Relaxed structures from a DFT study of a vacancy of Mo in free-standing monolayer MoS2 (2H) under 2% biaxial compression

They can include metastable forms and reference structures, such as a clean host or a free molecule. Learned potentials proposed many of the starting structures, and made any amorphous part.

A slab (Mo35S72, net moment 4 μB), relaxed in HSE06:
107
Lattice="18.5239 0 0 -9.262 16.0422 0 0 0 19" pbc="T T F"
S 3.089 1.788 7.928
S 6.178 1.784 7.93
S 9.269 1.781 7.933
S 12.367 1.776 7.934
S 15.483 1.753 7.943
S 10.815 4.45 7.932
S 13.906 4.442 7.932
S -1.528 4.465 7.926
S 1.545 4.475 7.918
S 4.635 4.462 7.929
S 7.724 4.455 7.932
S -3.088 7.131 7.93
S -0.001 7.142 7.928
S 3.087 7.137 7.928
S 6.176 7.129 7.931
S 9.265 7.126 7.932
S 12.353 7.124 7.931
S -4.641 9.812 7.932
S -1.552 9.811 7.93
S 1.538 9.809 7.931
S 4.626 9.802 7.932
S 7.715 9.798 7.933
S 10.805 9.801 7.931
S -6.198 12.5 7.931
S -3.102 12.486 7.932
S -0.009 12.482 7.932
S 3.078 12.473 7.933
S 6.158 12.465 7.924
S 9.256 12.472 7.93
S 4.631 15.131 7.931
S -4.663 15.159 7.93
S -1.555 15.155 7.933
S 1.543 15.151 7.935
S 0.024 1.75 7.987
S 7.753 15.141 7.983
S -7.831 15.214 7.977
Mo 3.058 0.022 9.498
Mo 6.159 0.004 9.499
Mo 9.259 0 9.501
Mo -1.494 2.689 9.498
Mo 1.568 2.703 9.498
Mo 4.636 2.679 9.498
Mo 7.724 2.672 9.5
Mo 10.818 2.668 9.501
Mo 13.92 2.658 9.501
Mo -3.081 5.344 9.498
Mo 6.179 5.348 9.499
Mo 9.269 5.343 9.5
Mo 12.36 5.339 9.499
Mo 0.005 5.361 9.497
Mo 3.09 5.357 9.497
Mo -4.633 8.023 9.498
Mo -1.547 8.027 9.497
Mo 1.542 8.027 9.498
Mo 4.63 8.022 9.5
Mo 7.72 8.017 9.501
Mo 10.809 8.017 9.5
Mo -3.097 10.702 9.499
Mo -0.008 10.699 9.5
Mo 3.081 10.693 9.502
Mo 6.168 10.688 9.503
Mo 9.26 10.688 9.501
Mo 12.338 10.706 9.5
Mo 7.706 13.332 9.501
Mo -4.651 13.38 9.499
Mo -1.555 13.373 9.5
Mo 1.537 13.368 9.502
Mo 4.622 13.357 9.504
Mo 10.772 13.382 9.5
Mo 3.094 16.038 9.503
Mo 6.186 15.991 9.503
S 0.027 1.757 11.017
S 7.761 15.148 11.012
S -7.829 15.217 11.022
S 3.088 1.79 11.069
S 6.176 1.784 11.068
S 9.268 1.782 11.069
S 12.368 1.778 11.069
S 15.485 1.757 11.059
S 13.907 4.444 11.067
S -1.527 4.466 11.07
S 1.545 4.477 11.076
S 4.634 4.462 11.066
S 7.723 4.455 11.068
S 10.815 4.451 11.068
S -3.088 7.131 11.065
S -0.002 7.14 11.067
S 3.086 7.135 11.068
S 6.176 7.128 11.069
S 9.266 7.125 11.069
S 12.354 7.124 11.067
S -4.64 9.811 11.066
S -1.553 9.809 11.067
S 1.536 9.806 11.069
S 4.625 9.8 11.072
S 7.716 9.797 11.071
S 10.806 9.8 11.069
S -6.197 12.501 11.068
S -3.103 12.486 11.066
S -0.011 12.481 11.069
S 3.076 12.472 11.073
S 6.159 12.467 11.082
S 9.259 12.472 11.071
S 4.631 15.132 11.075
S -4.663 15.159 11.067
S -1.557 15.155 11.067
S 1.542 15.151 11.07

A slab (Mo35S72), relaxed in HSE06:
107
Lattice="18.5239 0 0 -9.262 16.0422 0 0 0 19" pbc="T T F"
S 3.073 1.773 7.79
S 6.184 1.779 7.848
S -0.012 1.879 7.774
S 1.545 4.509 7.833
S 4.634 4.466 7.847
S -7.649 15.099 7.79
S -4.586 15.125 7.837
S 15.464 1.734 7.933
S 9.276 1.782 7.885
S 12.367 1.774 7.911
S 13.893 4.436 7.896
S -1.56 4.469 7.871
S 7.726 4.46 7.873
S 10.81 4.452 7.892
S -3.092 7.133 7.88
S 6.181 7.142 7.885
S 9.261 7.136 7.892
S 12.344 7.127 7.892
S -0.002 7.151 7.866
S 3.094 7.151 7.87
S -4.631 9.798 7.881
S -1.539 9.807 7.88
S 1.553 9.816 7.889
S 4.64 9.82 7.904
S 7.721 9.824 7.913
S 10.788 9.814 7.899
S -6.174 12.46 7.876
S -3.072 12.466 7.868
S 0.015 12.479 7.889
S 3.103 12.486 7.916
S 9.235 12.527 7.94
S -1.523 15.146 7.871
S 1.561 15.15 7.904
S 6.19 12.503 7.965
S 4.66 15.15 7.963
S 7.835 15.218 8.104
Mo 1.5 2.675 9.335
Mo -6.194 16.004 9.34
Mo 6.181 0 9.421
Mo -1.511 2.679 9.444
Mo 4.611 2.662 9.391
Mo 7.713 2.673 9.436
Mo 6.171 5.343 9.436
Mo -3.093 5.354 9.449
Mo -0.001 5.362 9.42
Mo 3.091 5.353 9.419
Mo -1.543 8.024 9.446
Mo 1.544 8.024 9.444
Mo -3.084 10.694 9.447
Mo -4.619 13.36 9.424
Mo -1.541 13.367 9.446
Mo 9.263 0 9.455
Mo 12.344 0.003 9.49
Mo 10.81 2.674 9.465
Mo 13.91 2.664 9.482
Mo 9.261 5.347 9.454
Mo 12.351 5.343 9.461
Mo -4.631 8.021 9.453
Mo 4.631 8.022 9.455
Mo 7.72 8.024 9.466
Mo 10.803 8.024 9.462
Mo -6.172 10.687 9.452
Mo 0.001 10.695 9.455
Mo 3.087 10.696 9.473
Mo 6.175 10.689 9.492
Mo 9.262 10.714 9.486
Mo -7.696 13.394 9.456
Mo 1.544 13.368 9.473
Mo 4.622 13.363 9.517
Mo 7.707 13.406 9.567
Mo 6.202 16.014 9.563
S -0.004 1.717 10.892
S 3.028 1.749 10.913
S -7.769 15.175 10.907
S 6.143 1.783 10.984
S 9.247 1.786 11.019
S 12.349 1.791 11.048
S 1.541 4.429 10.957
S 4.615 4.429 10.983
S 7.707 4.449 11.01
S -1.531 4.473 10.999
S 10.802 4.458 11.029
S 13.901 4.461 11.032
S -3.083 7.133 11.019
S 0.002 7.125 11.008
S 3.083 7.115 11.009
S 6.17 7.114 11.019
S 9.262 7.125 11.029
S 12.351 7.13 11.026
S -4.625 9.804 11.021
S -1.545 9.802 11.019
S 1.536 9.794 11.027
S 4.622 9.787 11.043
S 10.815 9.806 11.035
S -6.151 12.476 11.005
S -3.089 12.481 11.01
S -0.011 12.475 11.027
S -4.654 15.162 10.962
S -1.558 15.154 11.01
S 1.525 15.151 11.043
S 15.475 1.796 11.064
S 7.725 9.798 11.05
S 6.149 12.446 11.085
S 3.065 12.464 11.059
S 9.291 12.502 11.07
S 4.592 15.145 11.083
S 7.593 15.08 11.226

A slab (Mo35S72, charge -1, net moment 1 μB), relaxed in r2SCAN+rVV10:
107
Lattice="18.6531 0 0 -9.3265 16.154 0 0 0 19" pbc="T T F"
S 3.108 1.805 7.838
S -7.71 15.22 7.788
S 0.003 1.825 7.868
S 6.232 1.798 7.875
S 9.344 1.796 7.903
S 12.461 1.787 7.928
S -1.556 4.487 7.909
S 1.557 4.512 7.881
S 4.67 4.499 7.88
S 7.783 4.494 7.895
S 10.893 4.484 7.91
S 14.002 4.464 7.919
S -3.109 7.177 7.904
S -0.001 7.187 7.895
S 3.11 7.19 7.894
S 6.224 7.191 7.903
S 9.33 7.187 7.906
S 12.436 7.176 7.909
S -4.662 9.867 7.896
S -1.553 9.87 7.898
S 1.554 9.874 7.904
S 4.659 9.876 7.913
S 7.773 9.892 7.917
S 10.869 9.886 7.904
S -6.211 12.552 7.88
S -3.098 12.556 7.882
S 0.004 12.561 7.902
S 3.104 12.562 7.921
S 9.293 12.621 7.929
S -4.636 15.25 7.859
S -1.541 15.253 7.887
S 1.56 15.252 7.915
S 15.591 1.739 7.964
S 6.203 12.568 7.954
S 4.664 15.246 7.961
S 7.798 15.273 8.062
Mo 3.094 0.001 9.392
Mo 6.225 0.002 9.45
Mo 1.552 2.684 9.42
Mo 4.662 2.69 9.439
Mo -7.747 13.523 9.44
Mo -4.655 13.46 9.444
Mo -1.486 2.69 9.495
Mo 7.776 2.694 9.466
Mo 10.892 2.691 9.49
Mo 14.016 2.679 9.51
Mo -3.109 5.388 9.485
Mo 0.003 5.395 9.468
Mo 3.115 5.392 9.462
Mo 6.222 5.386 9.468
Mo 9.332 5.387 9.48
Mo 12.444 5.38 9.488
Mo -4.661 8.079 9.479
Mo -1.553 8.079 9.477
Mo 1.552 8.077 9.476
Mo 4.661 8.076 9.48
Mo 7.777 8.085 9.484
Mo 10.882 8.085 9.481
Mo -6.216 10.768 9.469
Mo -3.108 10.77 9.47
Mo -0.005 10.767 9.479
Mo 3.099 10.764 9.492
Mo 6.207 10.757 9.502
Mo 9.329 10.797 9.489
Mo 4.635 13.445 9.525
Mo -1.557 13.46 9.468
Mo 1.544 13.456 9.492
Mo 7.731 13.484 9.549
Mo 3.093 16.15 9.508
Mo -0.003 16.152 9.479
Mo 6.217 16.099 9.571
S -7.854 15.312 10.913
S 0.005 1.764 11.003
S 3.09 1.776 10.994
S 6.207 1.794 11.028
S 1.561 4.47 11.024
S 4.662 4.474 11.032
S 7.771 4.485 11.047
S -4.663 9.88 11.05
S -6.215 12.583 11.021
S -3.118 12.571 11.04
S -4.686 15.269 11.001
S -1.57 15.257 11.044
S 9.321 1.796 11.053
S 12.442 1.797 11.078
S 15.592 1.782 11.091
S -1.542 4.502 11.052
S 10.884 4.489 11.061
S 14.002 4.486 11.07
S -3.106 7.185 11.058
S 0.002 7.179 11.053
S 3.106 7.17 11.051
S 6.22 7.175 11.052
S 9.331 7.183 11.058
S 12.438 7.184 11.057
S -1.561 9.873 11.053
S 1.542 9.863 11.06
S 4.65 9.856 11.07
S 7.783 9.88 11.067
S 10.885 9.888 11.056
S 3.077 12.545 11.084
S 6.182 12.529 11.096
S -0.018 12.56 11.058
S 9.347 12.615 11.061
S 4.607 15.235 11.105
S 1.529 15.251 11.071
S 7.631 15.172 11.212

A slab (Mo35S72, charge -1, net moment 3 μB), relaxed in r2SCAN+rVV10:
107
Lattice="18.6531 0 0 -9.3265 16.154 0 0 0 19" pbc="T T F"
S 15.626 1.744 7.942
S 0.056 1.825 7.925
S 3.11 1.809 7.918
S 6.222 1.796 7.923
S 9.341 1.792 7.925
S 12.47 1.782 7.926
S -1.534 4.496 7.925
S 1.569 4.525 7.914
S 4.672 4.495 7.922
S 7.784 4.484 7.925
S 10.9 4.477 7.925
S 14.017 4.462 7.925
S -3.109 7.183 7.923
S -0.003 7.198 7.919
S 3.109 7.193 7.92
S 6.222 7.179 7.925
S 9.336 7.174 7.925
S 12.444 7.17 7.925
S -4.678 9.884 7.926
S -1.568 9.882 7.923
S 1.542 9.878 7.922
S 4.651 9.866 7.922
S 7.77 9.865 7.925
S 10.88 9.872 7.926
S 6.193 12.535 7.921
S -6.252 12.598 7.927
S -3.132 12.576 7.925
S -0.017 12.569 7.923
S 3.09 12.556 7.921
S 9.311 12.565 7.926
S 4.659 15.232 7.93
S 7.771 15.203 7.946
S -4.703 15.268 7.923
S -1.57 15.261 7.925
S 1.549 15.252 7.924
S -7.909 15.342 7.983
Mo 3.073 0.026 9.498
Mo 6.199 0.004 9.5
Mo -1.462 2.691 9.496
Mo 1.578 2.736 9.493
Mo 4.671 2.7 9.498
Mo 7.783 2.689 9.5
Mo 10.905 2.682 9.5
Mo 14.039 2.663 9.5
Mo -3.098 5.385 9.498
Mo 0.011 5.409 9.497
Mo 3.119 5.406 9.499
Mo 6.227 5.385 9.5
Mo 9.341 5.377 9.5
Mo 12.457 5.369 9.5
Mo -4.664 8.082 9.5
Mo -1.558 8.088 9.499
Mo 1.55 8.088 9.499
Mo 4.661 8.078 9.5
Mo 7.778 8.071 9.501
Mo 10.889 8.072 9.501
Mo 6.202 10.749 9.502
Mo -3.123 10.78 9.5
Mo -0.014 10.775 9.5
Mo 3.095 10.765 9.501
Mo 9.323 10.763 9.503
Mo 12.421 10.786 9.501
Mo 4.643 13.439 9.503
Mo 7.742 13.423 9.508
Mo -4.69 13.478 9.501
Mo -1.572 13.467 9.5
Mo 1.541 13.457 9.501
Mo 10.836 13.489 9.502
Mo 3.109 16.143 9.501
Mo 6.257 16.07 9.504
Mo -0.005 16.151 9.5
S -7.909 15.344 11.017
S 15.628 1.747 11.058
S 0.053 1.809 11.051
S 3.107 1.81 11.075
S 6.221 1.797 11.076
S 9.34 1.792 11.075
S 12.47 1.783 11.075
S -1.533 4.494 11.068
S 1.567 4.52 11.08
S 4.671 4.494 11.076
S 7.784 4.484 11.076
S 10.9 4.477 11.075
S 14.018 4.462 11.073
S -3.108 7.182 11.075
S -0.003 7.196 11.078
S 3.108 7.191 11.079
S 6.222 7.178 11.076
S 9.336 7.173 11.076
S 12.445 7.169 11.075
S -4.677 9.883 11.075
S -1.568 9.881 11.077
S 1.541 9.877 11.078
S 4.65 9.865 11.08
S 7.77 9.864 11.079
S 10.881 9.871 11.078
S 6.189 12.532 11.086
S -6.251 12.598 11.076
S -3.131 12.576 11.076
S -0.018 12.569 11.077
S 3.089 12.555 11.081
S 9.314 12.563 11.082
S 4.657 15.233 11.075
S 7.758 15.193 11.079
S -4.704 15.269 11.076
S -1.571 15.261 11.075
S 1.548 15.253 11.077

A slab (Mo35S72, charge -1, net moment 1 μB), relaxed in r2SCAN+rVV10:
107
Lattice="18.6531 0 0 -9.3265 16.154 0 0 0 19" pbc="T T F"
S 9.322 1.787 7.816
S 12.456 1.784 7.798
S 15.622 1.751 7.822
S 0.031 1.873 7.844
S -1.543 4.534 7.809
S 1.57 4.496 7.841
S 4.656 4.46 7.835
S 7.772 4.476 7.812
S 10.89 4.482 7.801
S 14.01 4.475 7.799
S -3.113 7.204 7.813
S -0.002 7.203 7.812
S 3.107 7.184 7.812
S 6.221 7.177 7.811
S 9.336 7.185 7.812
S 12.441 7.187 7.817
S -1.577 9.896 7.832
S 1.538 9.881 7.815
S 4.658 9.87 7.811
S 7.792 9.891 7.834
S 6.217 12.545 7.838
S -0.033 12.571 7.832
S 3.087 12.553 7.81
S 1.531 15.248 7.811
S 4.629 15.223 7.806
S 7.718 15.187 7.835
S 3.059 1.719 7.914
S 6.199 1.77 7.861
S -4.678 9.904 7.853
S 10.894 9.899 7.86
S -3.161 12.594 7.892
S 9.369 12.644 7.912
S -1.591 15.253 7.852
S -6.267 12.633 7.953
S -4.749 15.265 7.953
Mo -1.482 2.741 9.379
Mo 4.661 2.685 9.44
Mo 7.778 2.69 9.402
Mo 10.897 2.686 9.377
Mo 14.026 2.671 9.369
Mo -3.11 5.403 9.381
Mo 0.004 5.422 9.396
Mo 3.117 5.408 9.403
Mo 6.223 5.381 9.389
Mo 9.335 5.38 9.38
Mo 12.449 5.373 9.377
Mo -4.663 8.083 9.402
Mo -1.557 8.093 9.396
Mo 1.553 8.09 9.391
Mo 4.661 8.078 9.386
Mo 7.777 8.074 9.389
Mo 10.886 8.072 9.402
Mo -3.117 10.775 9.436
Mo -0.01 10.775 9.404
Mo 3.097 10.764 9.39
Mo 6.201 10.75 9.402
Mo 9.332 10.774 9.439
Mo 4.633 13.439 9.393
Mo -1.563 13.466 9.435
Mo 1.539 13.456 9.394
S -8.511 15.681 9.351
Mo 3.093 16.146 9.379
Mo 6.212 16.067 9.376
Mo -0.005 16.151 9.401
Mo 1.571 2.739 9.461
Mo -6.213 10.768 9.466
Mo 7.74 13.424 9.456
Mo -4.684 13.473 9.518
Mo -3.106 16.151 9.465
Mo 3.144 0.018 9.614
Mo 10.883 13.421 9.613
S 12.463 1.791 10.947
S 15.61 1.756 10.924
S 14.006 4.464 10.949
S 6.241 1.816 11.008
S 9.348 1.801 10.966
S -0.003 1.894 10.986
S -1.557 4.529 10.961
S 4.677 4.508 10.982
S 7.785 4.493 10.964
S 10.894 4.479 10.951
S 1.561 4.556 10.995
S -3.108 7.181 10.969
S 0 7.205 10.974
S 3.112 7.2 10.972
S 6.22 7.178 10.96
S 9.327 7.165 10.964
S 12.441 7.157 10.967
S -4.653 9.845 11.011
S 7.761 9.85 10.981
S 10.873 9.841 11.008
S -1.549 9.87 10.99
S 1.55 9.875 10.973
S 4.647 9.86 10.972
S 6.162 12.526 10.992
S -3.089 12.553 11.036
S 0.005 12.561 10.989
S 3.087 12.552 10.972
S 4.627 15.237 10.958
S 7.689 15.214 10.976
S -1.526 15.261 11.011
S 1.554 15.255 10.968
S 3.116 1.869 11.08
S -6.193 12.504 11.123
S 9.265 12.521 11.078
S -4.599 15.264 11.124
S -7.754 15.245 11.202

A slab (Mo35S72, charge -1, net moment 1 μB), relaxed in r2SCAN+rVV10:
107
Lattice="18.6531 0 0 -9.3265 16.154 0 0 0 19" pbc="T T F"
S 3.119 1.829 7.91
S 6.231 1.795 7.93
S 9.343 1.792 7.925
S 12.465 1.785 7.926
S 15.611 1.756 7.942
S 0.038 1.882 7.937
S -1.543 4.516 7.928
S 1.575 4.54 7.92
S 4.677 4.502 7.923
S 7.786 4.484 7.925
S 10.899 4.477 7.926
S 14.013 4.467 7.925
S -3.106 7.187 7.923
S -0.001 7.203 7.92
S 3.109 7.198 7.919
S 6.222 7.177 7.925
S 9.337 7.17 7.925
S 12.446 7.168 7.925
S -4.666 9.874 7.921
S -1.565 9.883 7.922
S 1.541 9.879 7.922
S 4.646 9.861 7.919
S 7.766 9.853 7.923
S 10.887 9.862 7.93
S 6.18 12.519 7.92
S 9.301 12.541 7.912
S -6.231 12.576 7.899
S -3.131 12.577 7.933
S -0.015 12.567 7.922
S 3.087 12.553 7.92
S 4.645 15.232 7.929
S 7.711 15.176 7.934
S -4.68 15.264 7.901
S -1.557 15.258 7.921
S 1.549 15.251 7.923
S -8.172 15.487 8.478
Mo 3.187 0.072 9.5
Mo -1.484 2.72 9.501
Mo 4.676 2.71 9.5
Mo 7.789 2.69 9.501
Mo 10.904 2.683 9.501
Mo 14.029 2.67 9.501
Mo 1.589 2.754 9.5
Mo -3.104 5.396 9.501
Mo 0.011 5.42 9.501
Mo 3.125 5.419 9.501
Mo 6.231 5.386 9.501
Mo 9.342 5.376 9.501
Mo 12.455 5.37 9.501
Mo -4.66 8.079 9.501
Mo -1.556 8.092 9.501
Mo 1.552 8.091 9.501
Mo 4.66 8.078 9.501
Mo 7.777 8.065 9.501
Mo 10.892 8.065 9.501
Mo 6.195 10.737 9.501
Mo 9.317 10.75 9.501
Mo -6.21 10.776 9.5
Mo -3.12 10.774 9.5
Mo -0.013 10.776 9.501
Mo 3.094 10.764 9.501
Mo 4.637 13.433 9.501
Mo 7.73 13.402 9.501
Mo 10.863 13.359 9.5
Mo -4.7 13.483 9.5
Mo -1.564 13.469 9.5
Mo 1.541 13.456 9.501
Mo -3.11 16.145 9.5
Mo 3.102 16.144 9.501
Mo 6.228 16.081 9.501
Mo 0 16.15 9.501
S -8.17 15.486 10.524
S 3.119 1.829 11.091
S 6.23 1.794 11.071
S 9.343 1.791 11.077
S 12.465 1.785 11.077
S 15.612 1.756 11.06
S 0.038 1.882 11.064
S -1.543 4.515 11.074
S 1.574 4.539 11.081
S 4.677 4.502 11.078
S 7.786 4.483 11.077
S 10.899 4.477 11.077
S 14.013 4.467 11.077
S -3.106 7.187 11.079
S -0.002 7.203 11.082
S 3.109 7.198 11.083
S 6.222 7.177 11.077
S 9.337 7.17 11.077
S 12.446 7.168 11.077
S -4.666 9.874 11.08
S -1.565 9.883 11.079
S 1.541 9.879 11.08
S 4.646 9.861 11.083
S 7.767 9.853 11.079
S 10.887 9.862 11.071
S 6.18 12.519 11.082
S 9.302 12.541 11.089
S -6.231 12.576 11.101
S -3.131 12.578 11.067
S -0.015 12.567 11.079
S 3.087 12.553 11.082
S 4.645 15.232 11.073
S 7.711 15.176 11.068
S -4.681 15.264 11.099
S -1.557 15.258 11.08
S 1.549 15.251 11.079

A slab (Mo35S72, charge -1, net moment 5 μB), relaxed in r2SCAN+rVV10:
107
Lattice="18.6531 0 0 -9.3265 16.154 0 0 0 19" pbc="T T F"
S 3.092 1.785 7.924
S 6.212 1.791 7.922
S 9.327 1.792 7.924
S 12.44 1.791 7.926
S 15.558 1.785 7.928
S -1.546 4.484 7.917
S 1.543 4.484 7.915
S 4.657 4.483 7.921
S 7.77 4.485 7.923
S 10.883 4.485 7.925
S 13.994 4.484 7.925
S -3.108 7.178 7.924
S -0.002 7.181 7.922
S 3.106 7.177 7.921
S 6.216 7.18 7.922
S 9.327 7.181 7.923
S 12.436 7.18 7.924
S -4.665 9.874 7.923
S -1.555 9.871 7.922
S 1.553 9.871 7.922
S 4.662 9.874 7.922
S 7.771 9.877 7.923
S 10.88 9.878 7.924
S -6.216 12.573 7.916
S -3.107 12.562 7.922
S 0 12.563 7.923
S 3.106 12.563 7.923
S 6.214 12.574 7.917
S 9.326 12.582 7.926
S -4.67 15.248 7.915
S 4.669 15.249 7.919
S -1.556 15.254 7.923
S 1.557 15.255 7.925
S -0.001 1.724 7.979
S -7.834 15.29 7.977
S 7.833 15.293 7.981
Mo -1.551 2.698 9.5
Mo 1.549 2.699 9.498
Mo 4.656 2.688 9.497
Mo 7.769 2.689 9.499
Mo 10.882 2.689 9.5
Mo 13.994 2.689 9.501
Mo -3.104 5.383 9.5
Mo -0.001 5.387 9.499
Mo 3.102 5.382 9.497
Mo 6.213 5.383 9.497
Mo 9.326 5.384 9.499
Mo 12.438 5.384 9.5
Mo -4.662 8.078 9.5
Mo -1.555 8.078 9.5
Mo 1.553 8.077 9.499
Mo 4.661 8.077 9.498
Mo 7.77 8.079 9.498
Mo 10.881 8.08 9.499
Mo -6.217 10.775 9.499
Mo -3.108 10.769 9.499
Mo -0.001 10.768 9.499
Mo 3.106 10.768 9.499
Mo 6.215 10.774 9.499
Mo 9.325 10.776 9.499
Mo -7.765 13.463 9.498
Mo -4.661 13.46 9.498
Mo -1.554 13.459 9.499
Mo 1.553 13.459 9.5
Mo 4.66 13.46 9.501
Mo 7.764 13.462 9.5
Mo -6.216 16.146 9.497
Mo -3.114 16.149 9.499
Mo 3.113 16.149 9.501
Mo 6.213 16.146 9.502
Mo -0.001 16.151 9.5
S 0 1.723 11.019
S -7.834 15.292 11.018
S 7.833 15.291 11.021
S 3.092 1.785 11.07
S 6.211 1.791 11.073
S 9.325 1.793 11.075
S 12.439 1.791 11.077
S 15.559 1.785 11.074
S -1.545 4.485 11.083
S 1.545 4.484 11.081
S 4.657 4.483 11.072
S 7.769 4.486 11.073
S 10.881 4.486 11.075
S 13.994 4.484 11.076
S -3.108 7.178 11.076
S -0.001 7.181 11.076
S 3.106 7.177 11.074
S 6.215 7.179 11.073
S 9.325 7.181 11.074
S 12.436 7.18 11.076
S -4.665 9.875 11.076
S -1.555 9.872 11.077
S 1.553 9.871 11.076
S 4.663 9.873 11.075
S 7.771 9.877 11.074
S 10.88 9.878 11.075
S -6.216 12.574 11.082
S -3.108 12.563 11.076
S -0.001 12.562 11.077
S 3.106 12.561 11.077
S 6.214 12.572 11.082
S 9.326 12.582 11.073
S -4.671 15.249 11.081
S 4.669 15.248 11.085
S -1.558 15.254 11.075
S 1.556 15.254 11.077

A slab (Mo35S72, charge -1, net moment 1 μB), relaxed in HSE06:
107
Lattice="18.5239 0 0 -9.262 16.0422 0 0 0 19" pbc="T T F"
S 3.092 1.795 7.829
S -7.642 15.104 7.777
S 0.004 1.825 7.861
S 6.193 1.786 7.874
S 9.282 1.783 7.908
S 12.378 1.774 7.937
S 13.905 4.43 7.925
S -1.546 4.456 7.911
S 1.547 4.489 7.876
S 4.639 4.472 7.879
S 7.731 4.464 7.898
S 10.818 4.452 7.915
S -3.088 7.127 7.907
S -0.001 7.14 7.897
S 3.09 7.143 7.897
S 6.182 7.144 7.907
S 9.265 7.137 7.911
S 12.35 7.125 7.913
S -4.629 9.798 7.899
S -1.541 9.802 7.901
S 1.544 9.807 7.909
S 4.628 9.809 7.92
S 7.719 9.825 7.924
S 10.793 9.818 7.908
S -6.165 12.463 7.88
S -3.073 12.468 7.884
S 0.006 12.474 7.907
S 3.083 12.475 7.93
S 9.224 12.536 7.936
S -4.597 15.14 7.854
S -1.527 15.147 7.89
S 1.551 15.147 7.922
S 15.485 1.721 7.978
S 6.157 12.482 7.965
S 4.632 15.139 7.974
S 7.747 15.17 8.09
Mo 3.08 0.002 9.373
Mo 6.183 0.001 9.441
Mo 1.546 2.671 9.4
Mo 4.632 2.673 9.427
Mo -7.688 13.426 9.433
Mo -4.621 13.365 9.435
Mo -1.476 2.679 9.494
Mo 7.723 2.676 9.46
Mo 10.817 2.673 9.487
Mo 13.92 2.66 9.511
Mo 6.18 5.35 9.461
Mo 12.358 5.343 9.485
Mo -3.087 5.351 9.481
Mo 0.003 5.359 9.46
Mo 3.093 5.355 9.453
Mo 9.268 5.35 9.475
Mo -4.628 8.023 9.474
Mo -1.542 8.023 9.472
Mo 1.542 8.021 9.471
Mo 4.629 8.02 9.477
Mo 7.724 8.03 9.481
Mo 10.807 8.029 9.478
Mo -6.172 10.693 9.464
Mo -3.086 10.696 9.465
Mo -0.004 10.692 9.476
Mo 3.077 10.688 9.491
Mo 6.163 10.683 9.502
Mo 9.266 10.722 9.487
Mo -1.545 13.367 9.463
Mo 1.533 13.362 9.491
Mo 4.6 13.35 9.528
Mo -0.003 16.04 9.475
Mo 3.071 16.037 9.51
Mo 7.672 13.385 9.554
Mo 6.167 15.984 9.581
S -7.808 15.211 10.877
S 0.005 1.745 10.97
S 3.067 1.762 10.967
S 6.162 1.782 11.01
S 9.254 1.785 11.04
S 1.551 4.435 11.005
S 4.629 4.441 11.015
S -1.528 4.476 11.04
S 7.716 4.454 11.033
S -3.084 7.136 11.045
S 0.003 7.128 11.039
S 3.084 7.118 11.037
S 6.177 7.124 11.04
S 9.267 7.133 11.046
S 12.352 7.135 11.045
S -4.63 9.812 11.036
S -1.55 9.804 11.041
S 1.53 9.793 11.049
S 10.811 9.82 11.044
S -6.168 12.497 11.006
S -3.096 12.485 11.026
S -0.02 12.473 11.047
S -4.656 15.165 10.981
S -1.562 15.152 11.029
S 12.355 1.786 11.07
S 15.486 1.774 11.087
S 10.808 4.459 11.05
S 13.906 4.457 11.06
S 4.617 9.785 11.06
S 7.731 9.811 11.057
S 6.135 12.438 11.092
S 3.052 12.456 11.077
S 9.287 12.53 11.051
S 1.515 15.146 11.062
S 4.567 15.126 11.103
S 7.558 15.055 11.223
